Relaxed structures from a DFT study of Mo on W's site in free-standing monolayer 2H-WS2

They can include metastable forms and reference structures, such as a clean host or a free molecule. Learned potentials proposed many of the starting structures, and made any amorphous part.

A slab (MoS72W35, charge +2, net moment 2 μB), relaxed in r2SCAN+rVV10:
108
Lattice="19.0199 0 0 -9.5099 16.4717 0 0 0 19" pbc="T T F"
S -0.003 1.835 7.939
S 3.169 1.829 7.939
S 6.339 1.826 7.937
S 9.507 1.831 7.938
S 12.684 1.831 7.938
S 15.853 1.824 7.94
S -1.582 4.579 7.937
S 1.585 4.574 7.936
S 4.751 4.576 7.937
S 7.928 4.577 7.937
S 11.095 4.571 7.938
S 14.263 4.576 7.938
S -3.17 7.317 7.937
S -0.003 7.323 7.937
S 3.173 7.323 7.937
S 6.34 7.317 7.937
S 9.507 7.322 7.938
S 12.683 7.322 7.938
S -4.758 10.067 7.938
S -1.582 10.068 7.938
S 1.585 10.063 7.938
S 4.752 10.068 7.938
S 7.928 10.069 7.938
S 11.095 10.063 7.938
S -6.335 12.812 7.938
S -3.169 12.807 7.937
S -0.003 12.813 7.938
S 3.172 12.812 7.938
S 6.338 12.807 7.939
S 9.507 12.817 7.94
S -7.921 15.551 7.939
S -4.756 15.556 7.937
S -1.581 15.558 7.938
S 1.585 15.553 7.938
S 4.751 15.557 7.939
S 7.925 15.556 7.939
Mo 0.004 0.002 9.5
W 9.515 0.003 9.5
W 12.675 0.002 9.501
W -1.585 2.749 9.5
W 1.581 2.742 9.499
W 4.758 2.747 9.499
W 7.92 2.747 9.5
W 11.096 2.74 9.5
W 14.271 2.747 9.5
W 0.005 5.495 9.499
W 3.166 5.493 9.499
W 6.339 5.485 9.499
W 9.514 5.493 9.5
W 12.676 5.492 9.5
W 15.85 5.486 9.5
W -4.751 8.238 9.5
W -1.589 8.238 9.5
W 1.585 8.231 9.5
W 4.76 8.238 9.5
W 7.921 8.239 9.5
W 11.095 8.231 9.5
W -3.17 10.975 9.5
W 0.004 10.983 9.5
W 3.165 10.983 9.5
W 6.34 10.975 9.5
W 9.515 10.985 9.5
W 12.676 10.983 9.5
W -7.921 13.724 9.5
W -4.748 13.728 9.5
W -1.589 13.728 9.5
W 1.585 13.721 9.501
W 4.758 13.727 9.501
W 7.917 13.732 9.501
W -6.345 16.469 9.5
W -3.169 16.466 9.5
W 6.342 16.462 9.501
S -0.002 1.835 11.061
S 3.169 1.83 11.06
S 6.339 1.826 11.062
S 9.507 1.832 11.062
S 12.684 1.832 11.063
S 15.854 1.825 11.061
S -1.581 4.579 11.062
S 1.585 4.574 11.062
S 4.751 4.576 11.061
S 7.927 4.577 11.061
S 11.095 4.572 11.062
S 14.263 4.576 11.062
S -3.17 7.317 11.062
S -0.003 7.323 11.062
S 3.173 7.322 11.062
S 6.34 7.317 11.061
S 9.507 7.322 11.062
S 12.683 7.322 11.062
S -4.758 10.067 11.062
S -1.582 10.067 11.062
S 1.585 10.062 11.063
S 4.752 10.067 11.063
S 7.928 10.068 11.062
S 11.095 10.063 11.062
S -6.335 12.812 11.062
S -3.169 12.807 11.063
S -0.003 12.812 11.063
S 3.172 12.812 11.064
S 6.339 12.807 11.063
S 9.507 12.816 11.061
S -7.921 15.551 11.061
S -4.756 15.557 11.062
S -1.582 15.558 11.062
S 1.585 15.553 11.063
S 4.751 15.557 11.063
S 7.925 15.556 11.062

A slab (MoS72W35, charge +1, net moment 1 μB), relaxed in r2SCAN+rVV10:
108
Lattice="19.0199 0 0 -9.5099 16.4717 0 0 0 19" pbc="T T F"
S 0 1.832 7.94
S 3.167 1.83 7.945
S 6.34 1.829 7.942
S 9.506 1.829 7.938
S 12.681 1.833 7.934
S 15.858 1.827 7.936
S -1.584 4.58 7.939
S 1.587 4.575 7.942
S 4.751 4.572 7.943
S 7.923 4.578 7.941
S 11.097 4.574 7.937
S 14.263 4.574 7.937
S -3.168 7.32 7.938
S -0.003 7.32 7.94
S 3.169 7.322 7.941
S 6.342 7.318 7.94
S 9.507 7.319 7.939
S 12.679 7.323 7.938
S -4.758 10.064 7.939
S -1.586 10.068 7.939
S 1.587 10.063 7.938
S 4.752 10.063 7.937
S 7.926 10.069 7.937
S 11.097 10.065 7.938
S -6.337 12.813 7.939
S -3.168 12.809 7.939
S -0.004 12.809 7.937
S 3.169 12.812 7.934
S 6.342 12.809 7.934
S 9.509 12.813 7.937
S -7.916 15.552 7.941
S -4.755 15.553 7.941
S -1.586 15.559 7.939
S 1.586 15.555 7.934
S 4.752 15.554 7.932
S 7.926 15.558 7.935
W 3.171 -0.001 9.505
W 12.68 0.005 9.495
W 1.576 2.743 9.505
W 4.758 2.741 9.506
W 11.091 2.742 9.499
W 14.272 2.74 9.497
W -1.579 2.75 9.5
W 7.924 2.751 9.503
W 0.005 5.489 9.504
W 3.169 5.496 9.505
W 6.333 5.487 9.504
W 9.515 5.487 9.502
W 12.68 5.495 9.5
W 15.844 5.488 9.501
W -4.751 8.232 9.501
W -1.586 8.242 9.502
W 1.579 8.233 9.503
W 4.759 8.233 9.502
W 7.925 8.242 9.501
W 11.089 8.233 9.501
W -6.34 10.985 9.501
W -3.176 10.977 9.502
W 0.005 10.978 9.5
W 3.17 10.987 9.499
W 6.335 10.978 9.498
W 9.514 10.98 9.5
W -7.925 13.725 9.501
W -4.749 13.722 9.503
W -1.585 13.731 9.501
W 1.58 13.723 9.497
W 4.759 13.723 9.495
W 7.922 13.735 9.497
Mo -9.503 16.468 9.501
W -3.174 16.468 9.504
W 0.006 16.468 9.499
W 6.338 16.463 9.495
S -0.004 1.83 11.064
S 3.166 1.829 11.067
S 6.343 1.828 11.067
S 9.51 1.828 11.063
S 12.682 1.831 11.059
S 15.855 1.824 11.059
S -1.586 4.578 11.064
S 1.585 4.575 11.067
S 4.752 4.573 11.068
S 7.925 4.578 11.066
S 11.098 4.572 11.063
S 14.263 4.571 11.062
S -3.169 7.319 11.064
S -0.003 7.321 11.066
S 3.169 7.325 11.066
S 6.342 7.32 11.065
S 9.507 7.319 11.064
S 12.679 7.322 11.063
S -4.758 10.063 11.064
S -1.585 10.069 11.064
S 1.588 10.066 11.063
S 4.753 10.066 11.062
S 7.925 10.071 11.062
S 11.096 10.065 11.063
S -6.339 12.812 11.065
S -3.166 12.809 11.065
S 0 12.81 11.062
S 3.171 12.815 11.06
S 6.341 12.811 11.059
S 9.506 12.814 11.061
S -7.919 15.551 11.064
S -4.754 15.552 11.067
S -1.583 15.558 11.064
S 1.589 15.555 11.06
S 4.752 15.554 11.057
S 7.922 15.557 11.06

A slab (MoS72W35), relaxed in r2SCAN+rVV10:
108
Lattice="19.0199 0 0 -9.5099 16.4717 0 0 0 19" pbc="T T F"
S 0 1.833 7.937
S 3.166 1.828 7.938
S 6.339 1.83 7.937
S 9.51 1.83 7.937
S 12.681 1.83 7.938
S 15.853 1.828 7.94
S -1.585 4.577 7.937
S 1.584 4.577 7.937
S 4.754 4.574 7.936
S 7.925 4.575 7.937
S 11.095 4.575 7.937
S 14.265 4.574 7.938
S -3.17 7.321 7.937
S 0 7.322 7.937
S 3.17 7.321 7.937
S 6.34 7.321 7.937
S 9.51 7.32 7.937
S 12.679 7.32 7.937
S -4.755 10.065 7.937
S -1.584 10.066 7.937
S 1.586 10.066 7.937
S 4.755 10.066 7.937
S 7.925 10.067 7.938
S 11.094 10.066 7.937
S -6.337 12.809 7.937
S -3.168 12.81 7.936
S 0.001 12.811 7.937
S 3.17 12.811 7.938
S 6.338 12.811 7.938
S 9.51 12.815 7.939
S -7.922 15.554 7.937
S -4.752 15.554 7.936
S -1.584 15.556 7.937
S 1.585 15.556 7.938
S 4.754 15.555 7.939
S 7.922 15.555 7.939
Mo 0 0 9.5
W 6.341 -0.001 9.499
W 9.51 0 9.5
W 12.68 0 9.501
W -1.58 2.747 9.5
W 1.581 2.746 9.499
W 4.753 2.744 9.499
W 7.925 2.745 9.499
W 11.095 2.745 9.5
W 14.267 2.744 9.501
W -3.171 5.491 9.5
W 0 5.493 9.5
W 3.17 5.491 9.499
W 6.339 5.49 9.499
W 9.51 5.49 9.5
W 12.68 5.49 9.5
W -4.755 8.235 9.499
W -1.585 8.236 9.5
W 1.585 8.236 9.5
W 4.755 8.236 9.5
W 7.925 8.236 9.5
W 11.094 8.236 9.5
W -6.339 10.979 9.499
W -3.169 10.98 9.499
W 0 10.981 9.5
W 3.17 10.981 9.501
W 6.34 10.98 9.5
W 9.51 10.983 9.5
W -7.92 13.729 9.499
W -4.752 13.725 9.499
W -1.584 13.726 9.5
W 1.585 13.726 9.501
W 4.753 13.726 9.501
W 7.922 13.729 9.501
W -6.34 16.466 9.499
W 6.341 16.467 9.501
S 0 1.833 11.061
S 3.167 1.827 11.06
S 6.339 1.83 11.061
S 9.51 1.83 11.062
S 12.681 1.83 11.063
S 15.854 1.828 11.062
S -1.585 4.578 11.062
S 1.584 4.577 11.062
S 4.754 4.574 11.062
S 7.924 4.575 11.062
S 11.095 4.575 11.062
S 14.265 4.575 11.063
S -3.17 7.321 11.063
S 0 7.321 11.063
S 3.17 7.32 11.062
S 6.34 7.32 11.062
S 9.51 7.32 11.062
S 12.679 7.32 11.062
S -4.755 10.065 11.062
S -1.585 10.066 11.062
S 1.585 10.065 11.063
S 4.755 10.065 11.063
S 7.925 10.066 11.062
S 11.095 10.066 11.062
S -6.337 12.81 11.062
S -3.168 12.81 11.063
S 0 12.811 11.063
S 3.17 12.81 11.064
S 6.339 12.81 11.063
S 9.511 12.815 11.061
S -7.921 15.554 11.061
S -4.753 15.555 11.062
S -1.584 15.556 11.063
S 1.585 15.556 11.063
S 4.754 15.555 11.064
S 7.923 15.555 11.062

A slab (MoS72W35), relaxed in HSE06:
108
Lattice="18.9535 0 0 -9.4768 16.4142 0 0 0 19" pbc="T T F"
S 0 1.823 7.945
S 3.155 1.821 7.944
S 6.317 1.824 7.943
S 9.477 1.824 7.942
S 12.637 1.824 7.942
S 15.799 1.822 7.943
S -1.579 4.561 7.942
S 1.578 4.56 7.943
S 4.737 4.558 7.943
S 7.897 4.559 7.942
S 11.056 4.559 7.942
S 14.215 4.559 7.942
S -3.159 7.295 7.942
S 0 7.296 7.942
S 3.159 7.295 7.942
S 6.318 7.295 7.942
S 9.476 7.295 7.942
S 12.635 7.295 7.942
S -4.738 10.031 7.942
S -1.579 10.031 7.942
S 1.58 10.031 7.942
S 4.738 10.031 7.942
S 7.898 10.032 7.942
S 11.055 10.032 7.943
S -6.316 12.766 7.943
S -3.158 12.766 7.942
S 0 12.766 7.942
S 3.159 12.766 7.942
S 6.317 12.767 7.942
S 9.478 12.771 7.943
S -7.896 15.502 7.945
S -4.737 15.501 7.942
S -1.579 15.502 7.942
S 1.58 15.502 7.942
S 4.738 15.501 7.942
S 7.898 15.503 7.945
Mo 0.001 0 9.5
W 6.319 0 9.5
W 9.477 0 9.5
W 12.636 0 9.5
W -1.574 2.736 9.5
W 1.574 2.735 9.5
W 4.736 2.734 9.5
W 7.897 2.735 9.5
W 11.057 2.736 9.5
W 14.217 2.735 9.5
W -3.16 5.472 9.5
W -0.001 5.473 9.5
W 3.159 5.471 9.5
W 6.317 5.471 9.5
W 9.476 5.471 9.5
W 12.636 5.471 9.5
W -4.739 8.207 9.5
W -1.58 8.207 9.5
W 1.579 8.207 9.5
W 4.738 8.207 9.5
W 7.897 8.208 9.5
W 11.056 8.207 9.5
W -6.318 10.942 9.5
W -3.159 10.942 9.5
W 0 10.943 9.5
W 3.159 10.943 9.5
W 6.318 10.943 9.5
W 9.476 10.945 9.5
W -7.894 13.682 9.5
W -4.736 13.677 9.5
W -1.579 13.678 9.5
W 1.58 13.678 9.5
W 4.737 13.678 9.5
W 7.895 13.683 9.5
W -6.319 16.409 9.501
W 6.321 16.41 9.5
S 0 1.823 11.055
S 3.155 1.821 11.057
S 6.317 1.823 11.058
S 9.477 1.824 11.058
S 12.637 1.824 11.058
S 15.799 1.822 11.056
S -1.58 4.561 11.058
S 1.578 4.56 11.058
S 4.737 4.558 11.058
S 7.897 4.559 11.058
S 11.056 4.559 11.058
S 14.215 4.559 11.058
S -3.159 7.295 11.058
S 0 7.296 11.058
S 3.159 7.295 11.058
S 6.318 7.295 11.058
S 9.476 7.295 11.058
S 12.635 7.295 11.058
S -4.738 10.03 11.058
S -1.579 10.031 11.058
S 1.58 10.031 11.058
S 4.738 10.031 11.058
S 7.897 10.032 11.058
S 11.055 10.032 11.058
S -6.316 12.766 11.058
S -3.157 12.766 11.058
S 0.001 12.766 11.058
S 3.159 12.766 11.058
S 6.317 12.767 11.057
S 9.477 12.771 11.057
S -7.897 15.502 11.055
S -4.737 15.501 11.058
S -1.579 15.502 11.058
S 1.58 15.502 11.058
S 4.738 15.502 11.058
S 7.898 15.503 11.055

A slab (MoS72W35, charge -1, net moment 1 μB), relaxed in r2SCAN+rVV10:
108
Lattice="19.0199 0 0 -9.5099 16.4717 0 0 0 19" pbc="T T F"
S 0 1.835 7.943
S 3.168 1.828 7.939
S 6.341 1.829 7.94
S 9.51 1.83 7.939
S 12.68 1.829 7.941
S 15.852 1.827 7.94
S -1.585 4.576 7.941
S 1.586 4.576 7.94
S 4.755 4.575 7.94
S 7.925 4.574 7.939
S 11.096 4.574 7.94
S 14.265 4.575 7.941
S -3.169 7.32 7.94
S 0 7.322 7.938
S 3.17 7.32 7.939
S 6.341 7.32 7.939
S 9.51 7.321 7.94
S 12.68 7.32 7.939
S -4.754 10.065 7.94
S -1.585 10.065 7.939
S 1.585 10.065 7.939
S 4.754 10.065 7.94
S 7.925 10.066 7.941
S 11.096 10.066 7.941
S -6.338 12.809 7.941
S -3.167 12.809 7.938
S 0 12.81 7.939
S 3.168 12.809 7.939
S 6.338 12.809 7.941
S 9.509 12.814 7.94
S -7.92 15.553 7.943
S -4.753 15.554 7.94
S -1.584 15.554 7.939
S 1.585 15.554 7.94
S 4.752 15.554 7.941
S 7.919 15.552 7.944
Mo 0 -0.001 9.501
W 3.173 -0.001 9.5
W 9.51 0 9.5
W 15.847 -0.001 9.501
W -1.586 2.746 9.5
W 1.586 2.746 9.499
W 4.752 2.742 9.499
W 7.926 2.744 9.499
W 11.094 2.744 9.5
W 14.268 2.743 9.501
W -3.17 5.491 9.5
W 0.001 5.494 9.499
W 3.17 5.491 9.499
W 6.341 5.491 9.499
W 9.51 5.49 9.5
W 12.68 5.491 9.5
W -4.755 8.234 9.5
W -1.583 8.235 9.5
W 1.584 8.235 9.499
W 4.756 8.234 9.5
W 7.924 8.234 9.5
W 11.096 8.234 9.5
W -6.338 10.98 9.5
W -3.168 10.981 9.5
W 0 10.98 9.5
W 3.169 10.981 9.5
W 6.339 10.979 9.5
W 9.51 10.984 9.5
W -7.924 13.724 9.5
W -4.75 13.723 9.5
W -1.585 13.723 9.5
W 1.585 13.723 9.5
W 4.75 13.723 9.501
W 7.923 13.723 9.501
W -3.168 16.47 9.499
W 3.169 16.47 9.501
S 0.001 1.835 11.058
S 3.168 1.828 11.06
S 6.34 1.829 11.059
S 9.51 1.83 11.061
S 12.679 1.829 11.06
S 15.852 1.828 11.061
S -1.584 4.577 11.059
S 1.586 4.576 11.059
S 4.755 4.575 11.058
S 7.924 4.574 11.06
S 11.095 4.575 11.06
S 14.265 4.575 11.06
S -3.169 7.32 11.06
S 0.001 7.322 11.061
S 3.17 7.32 11.06
S 6.341 7.319 11.06
S 9.51 7.321 11.06
S 12.68 7.32 11.061
S -4.753 10.066 11.06
S -1.585 10.065 11.06
S 1.585 10.064 11.06
S 4.754 10.065 11.06
S 7.925 10.065 11.06
S 11.096 10.065 11.06
S -6.338 12.81 11.059
S -3.167 12.809 11.061
S 0 12.81 11.061
S 3.167 12.808 11.062
S 6.338 12.809 11.061
S 9.51 12.813 11.061
S -7.919 15.553 11.057
S -4.752 15.555 11.059
S -1.585 15.554 11.06
S 1.584 15.554 11.06
S 4.752 15.554 11.061
S 7.919 15.552 11.059

A slab (MoS72W35, charge -2), relaxed in r2SCAN+rVV10:
108
Lattice="19.0199 0 0 -9.5099 16.4717 0 0 0 19" pbc="T T F"
S 0 1.835 7.946
S 3.168 1.827 7.94
S 6.341 1.828 7.944
S 9.51 1.829 7.94
S 12.679 1.828 7.944
S 15.852 1.827 7.939
S -1.585 4.575 7.944
S 1.585 4.575 7.944
S 4.756 4.574 7.944
S 7.924 4.573 7.942
S 11.096 4.573 7.942
S 14.265 4.574 7.944
S -3.168 7.32 7.943
S 0 7.321 7.939
S 3.169 7.32 7.943
S 6.34 7.318 7.94
S 9.51 7.32 7.942
S 12.68 7.318 7.94
S -4.753 10.064 7.943
S -1.585 10.063 7.942
S 1.586 10.063 7.942
S 4.753 10.064 7.943
S 7.925 10.063 7.944
S 11.095 10.063 7.944
S -6.339 12.808 7.944
S -3.167 12.808 7.939
S 0 12.809 7.942
S 3.168 12.808 7.939
S 6.339 12.809 7.944
S 9.51 12.812 7.939
S -7.919 15.551 7.946
S -4.754 15.553 7.944
S -1.585 15.553 7.943
S 1.585 15.553 7.943
S 4.754 15.554 7.944
S 7.919 15.551 7.946
W 3.172 0.002 9.5
W 9.51 0.002 9.5
W 15.848 0.002 9.5
W 1.59 2.742 9.5
W 4.748 2.739 9.5
W 7.93 2.742 9.5
W 11.09 2.742 9.5
W 14.272 2.739 9.5
W 17.43 2.742 9.5
W -3.169 5.49 9.5
W 0 5.497 9.5
W 3.17 5.49 9.5
W 6.342 5.493 9.5
W 9.51 5.488 9.5
W 12.678 5.493 9.5
W -1.58 8.234 9.5
W 1.58 8.234 9.5
W 4.759 8.231 9.5
W 7.922 8.23 9.5
W 11.098 8.23 9.5
W 14.261 8.231 9.5
W -6.338 10.978 9.5
W -3.167 10.983 9.5
W 0 10.979 9.5
W 3.167 10.983 9.5
W 6.339 10.979 9.5
W 9.51 10.987 9.5
W -4.748 13.72 9.5
W -1.587 13.72 9.5
W 1.587 13.72 9.5
W 4.747 13.72 9.5
W 7.928 13.721 9.5
W 11.092 13.721 9.5
Mo -9.51 16.469 9.5
W -3.169 16.468 9.5
W 3.169 16.468 9.5
S 0 1.835 11.055
S 3.168 1.827 11.061
S 6.341 1.828 11.056
S 9.51 1.829 11.06
S 12.679 1.828 11.056
S 15.852 1.827 11.061
S -1.585 4.575 11.056
S 1.585 4.575 11.056
S 4.756 4.574 11.056
S 7.924 4.573 11.058
S 11.096 4.573 11.058
S 14.265 4.574 11.056
S -3.168 7.32 11.057
S 0 7.321 11.061
S 3.169 7.32 11.057
S 6.341 7.318 11.06
S 9.51 7.32 11.058
S 12.68 7.318 11.06
S -4.753 10.064 11.057
S -1.585 10.063 11.058
S 1.586 10.064 11.058
S 4.753 10.065 11.057
S 7.925 10.063 11.056
S 11.095 10.063 11.056
S -6.339 12.809 11.056
S -3.167 12.808 11.061
S 0 12.81 11.058
S 3.168 12.808 11.061
S 6.338 12.809 11.056
S 9.51 12.812 11.061
S -7.919 15.551 11.055
S -4.753 15.553 11.057
S -1.584 15.553 11.057
S 1.585 15.553 11.057
S 4.754 15.553 11.056
S 7.919 15.551 11.055

A slab (MoS72W35), relaxed in rev-vdW-DF2:
108
Lattice="19.0394 0 0 -9.5197 16.4886 0 0 0 19" pbc="T T F"
S 0 1.835 7.925
S 3.17 1.83 7.925
S 6.346 1.832 7.924
S 9.52 1.832 7.925
S 12.694 1.832 7.926
S 15.869 1.83 7.927
S -1.587 4.582 7.925
S 1.586 4.582 7.924
S 4.759 4.58 7.924
S 7.933 4.58 7.924
S 11.106 4.58 7.925
S 14.28 4.579 7.925
S -3.174 7.329 7.924
S 0 7.33 7.924
S 3.173 7.329 7.924
S 6.346 7.329 7.924
S 9.519 7.328 7.924
S 12.692 7.328 7.925
S -4.76 10.076 7.924
S -1.586 10.076 7.924
S 1.587 10.077 7.925
S 4.76 10.077 7.925
S 7.933 10.078 7.925
S 11.106 10.077 7.925
S -6.344 12.823 7.924
S -3.172 12.823 7.924
S 0.001 12.824 7.925
S 3.173 12.824 7.925
S 6.345 12.824 7.926
S 9.52 12.829 7.926
S -7.93 15.57 7.925
S -4.757 15.571 7.923
S -1.585 15.572 7.924
S 1.587 15.573 7.925
S 4.758 15.572 7.926
S 7.93 15.572 7.926
Mo 0 0 9.5
W 6.348 0 9.499
W 9.52 0 9.5
W 12.693 0 9.501
W -1.581 2.75 9.5
W 1.582 2.749 9.499
W 4.758 2.747 9.499
W 7.933 2.748 9.499
W 11.107 2.748 9.5
W 14.281 2.747 9.501
W -3.174 5.497 9.5
W 0 5.499 9.5
W 3.173 5.497 9.499
W 6.346 5.496 9.499
W 9.519 5.496 9.5
W 12.693 5.496 9.5
W -4.76 8.244 9.499
W -1.587 8.245 9.5
W 1.586 8.245 9.5
W 4.76 8.245 9.5
W 7.933 8.245 9.5
W 11.106 8.245 9.5
W -6.346 10.991 9.499
W -3.173 10.992 9.499
W 0 10.992 9.5
W 3.173 10.992 9.501
W 6.346 10.992 9.5
W 9.519 10.995 9.5
W -7.929 13.744 9.499
W -4.757 13.739 9.499
W -1.586 13.74 9.5
W 1.587 13.74 9.501
W 4.758 13.74 9.501
W 7.93 13.744 9.501
W -6.347 16.483 9.499
W 6.348 16.484 9.501
S 0 1.835 11.074
S 3.17 1.83 11.072
S 6.345 1.832 11.074
S 9.519 1.833 11.075
S 12.694 1.833 11.076
S 15.87 1.831 11.074
S -1.587 4.583 11.075
S 1.586 4.582 11.074
S 4.759 4.579 11.074
S 7.932 4.58 11.074
S 11.106 4.58 11.075
S 14.28 4.58 11.075
S -3.174 7.329 11.075
S 0 7.329 11.076
S 3.173 7.328 11.075
S 6.346 7.328 11.075
S 9.519 7.328 11.075
S 12.692 7.328 11.075
S -4.76 10.076 11.075
S -1.586 10.076 11.075
S 1.587 10.076 11.075
S 4.76 10.076 11.076
S 7.934 10.077 11.075
S 11.106 10.077 11.075
S -6.344 12.823 11.074
S -3.172 12.824 11.075
S 0 12.824 11.076
S 3.173 12.824 11.076
S 6.345 12.824 11.076
S 9.521 12.829 11.074
S -7.929 15.571 11.073
S -4.758 15.571 11.074
S -1.586 15.572 11.075
S 1.586 15.573 11.076
S 4.759 15.572 11.077
S 7.931 15.571 11.075

A slab (MoS162W80), relaxed in r2SCAN+rVV10:
243
Lattice="28.5298 0 0 -14.2649 24.7075 0 0 0 19" pbc="T T F"
S 0 1.834 7.937
S 3.166 1.828 7.938
S 6.339 1.83 7.937
S 9.51 1.83 7.937
S 12.68 1.83 7.937
S 15.85 1.83 7.937
S 19.02 1.83 7.937
S 22.191 1.83 7.938
S 25.363 1.828 7.94
S -1.585 4.578 7.937
S 1.584 4.578 7.937
S 4.754 4.575 7.936
S 7.925 4.575 7.937
S 11.095 4.575 7.937
S 14.265 4.575 7.937
S 17.435 4.575 7.937
S 20.605 4.575 7.937
S 23.775 4.574 7.938
S -3.17 7.321 7.937
S 0 7.322 7.937
S 3.17 7.321 7.937
S 6.34 7.321 7.937
S 9.51 7.321 7.937
S 12.68 7.321 7.937
S 15.85 7.321 7.937
S 19.02 7.321 7.937
S 22.19 7.321 7.937
S -4.755 10.066 7.937
S -1.585 10.066 7.937
S 1.585 10.066 7.937
S 4.755 10.066 7.937
S 7.925 10.066 7.937
S 11.095 10.066 7.937
S 14.265 10.066 7.937
S 17.435 10.066 7.937
S 20.605 10.066 7.937
S -6.34 12.811 7.937
S -3.17 12.811 7.937
S 0 12.811 7.937
S 3.17 12.811 7.937
S 6.34 12.811 7.937
S 9.51 12.811 7.937
S 12.68 12.811 7.937
S 15.85 12.811 7.937
S 19.02 12.811 7.937
S -7.925 15.557 7.937
S -4.755 15.557 7.937
S -1.585 15.557 7.937
S 1.585 15.557 7.937
S 4.755 15.557 7.937
S 7.925 15.557 7.937
S 11.095 15.557 7.937
S 14.265 15.557 7.937
S 17.435 15.557 7.937
S -9.51 18.302 7.937
S -6.34 18.302 7.937
S -3.17 18.302 7.937
S 0 18.302 7.937
S 3.17 18.302 7.937
S 6.34 18.302 7.937
S 9.51 18.302 7.937
S 12.68 18.303 7.938
S 15.849 18.303 7.937
S -11.093 21.046 7.937
S -7.923 21.046 7.936
S -4.755 21.047 7.937
S -1.585 21.047 7.937
S 1.585 21.047 7.937
S 4.755 21.047 7.937
S 7.925 21.047 7.938
S 11.093 21.047 7.938
S 14.265 21.051 7.939
S -12.677 23.79 7.937
S -9.507 23.79 7.936
S -6.339 23.792 7.937
S -3.17 23.792 7.937
S 0 23.792 7.937
S 3.17 23.792 7.937
S 6.34 23.792 7.938
S 9.509 23.792 7.939
S 12.676 23.791 7.939
Mo 0 0 9.5
W 6.341 0 9.499
W 9.51 0 9.5
W 12.68 0 9.5
W 15.85 0 9.5
W 19.02 0 9.5
W 22.189 0 9.501
W -1.58 2.747 9.5
W 1.58 2.747 9.499
W 4.753 2.744 9.499
W 7.925 2.745 9.499
W 11.095 2.745 9.5
W 14.265 2.745 9.5
W 17.435 2.745 9.5
W 20.605 2.745 9.5
W 23.777 2.744 9.501
W -3.171 5.491 9.5
W 0 5.493 9.5
W 3.17 5.491 9.499
W 6.339 5.49 9.499
W 9.51 5.491 9.5
W 12.68 5.491 9.5
W 15.85 5.491 9.5
W 19.02 5.491 9.5
W 22.19 5.49 9.5
W -4.755 8.236 9.5
W -1.585 8.236 9.5
W 1.585 8.236 9.5
W 4.755 8.236 9.5
W 7.925 8.236 9.5
W 11.095 8.236 9.5
W 14.265 8.236 9.5
W 17.435 8.236 9.5
W 20.605 8.236 9.5
W -6.34 10.981 9.5
W -3.17 10.981 9.5
W 0 10.981 9.5
W 3.17 10.981 9.5
W 6.34 10.981 9.5
W 9.51 10.981 9.5
W 12.68 10.981 9.5
W 15.85 10.981 9.5
W 19.02 10.981 9.5
W -7.925 13.726 9.5
W -4.755 13.726 9.5
W -1.585 13.726 9.5
W 1.585 13.726 9.5
W 4.755 13.726 9.5
W 7.925 13.726 9.5
W 11.095 13.726 9.5
W 14.265 13.726 9.5
W 17.435 13.726 9.5
W -9.51 16.472 9.5
W -6.34 16.472 9.5
W -3.17 16.472 9.5
W 0 16.472 9.5
W 3.17 16.472 9.5
W 6.34 16.472 9.5
W 9.51 16.472 9.5
W 12.68 16.472 9.5
W 15.849 16.472 9.5
W -11.095 19.216 9.499
W -7.925 19.217 9.5
W -4.755 19.217 9.5
W -1.585 19.217 9.5
W 1.585 19.217 9.5
W 4.755 19.217 9.5
W 7.925 19.217 9.5
W 11.094 19.217 9.5
W 14.265 19.219 9.5
W -12.675 21.965 9.499
W -9.508 21.961 9.499
W -6.339 21.962 9.5
W -3.17 21.962 9.5
W 0 21.962 9.5
W 3.17 21.962 9.5
W 6.34 21.962 9.5
W 9.508 21.962 9.501
W 12.677 21.966 9.501
W -11.095 24.702 9.499
W 11.096 24.703 9.501
S 0 1.834 11.061
S 3.167 1.828 11.06
S 6.339 1.83 11.061
S 9.51 1.83 11.062
S 12.68 1.83 11.062
S 15.85 1.83 11.062
S 19.02 1.83 11.062
S 22.191 1.831 11.063
S 25.364 1.829 11.062
S -1.585 4.578 11.062
S 1.584 4.577 11.062
S 4.754 4.574 11.062
S 7.925 4.575 11.062
S 11.095 4.575 11.062
S 14.265 4.575 11.062
S 17.435 4.575 11.062
S 20.605 4.576 11.062
S 23.775 4.575 11.063
S -3.17 7.321 11.062
S 0 7.322 11.063
S 3.17 7.321 11.062
S 6.34 7.321 11.062
S 9.51 7.321 11.062
S 12.68 7.321 11.062
S 15.85 7.321 11.062
S 19.02 7.321 11.062
S 22.19 7.321 11.062
S -4.755 10.066 11.062
S -1.585 10.066 11.062
S 1.585 10.066 11.063
S 4.755 10.066 11.062
S 7.925 10.066 11.062
S 11.095 10.066 11.062
S 14.265 10.066 11.062
S 17.435 10.066 11.062
S 20.605 10.066 11.062
S -6.34 12.811 11.062
S -3.17 12.811 11.062
S 0 12.811 11.062
S 3.17 12.811 11.062
S 6.34 12.811 11.062
S 9.51 12.811 11.062
S 12.68 12.811 11.062
S 15.85 12.811 11.062
S 19.02 12.811 11.062
S -7.925 15.557 11.062
S -4.755 15.557 11.062
S -1.585 15.557 11.062
S 1.585 15.557 11.062
S 4.755 15.557 11.062
S 7.925 15.557 11.062
S 11.095 15.557 11.062
S 14.265 15.557 11.062
S 17.435 15.557 11.062
S -9.51 18.301 11.062
S -6.34 18.302 11.062
S -3.17 18.302 11.062
S 0 18.302 11.062
S 3.17 18.302 11.062
S 6.34 18.302 11.062
S 9.51 18.302 11.063
S 12.68 18.303 11.062
S 15.85 18.303 11.062
S -11.092 21.046 11.062
S -7.924 21.046 11.063
S -4.755 21.047 11.063
S -1.585 21.047 11.062
S 1.585 21.047 11.062
S 4.755 21.047 11.062
S 7.924 21.047 11.064
S 11.094 21.047 11.063
S 14.266 21.052 11.061
S -12.676 23.791 11.061
S -9.508 23.791 11.062
S -6.34 23.792 11.063
S -3.17 23.792 11.062
S 0 23.792 11.062
S 3.17 23.792 11.062
S 6.34 23.792 11.063
S 9.509 23.792 11.064
S 12.678 23.791 11.062
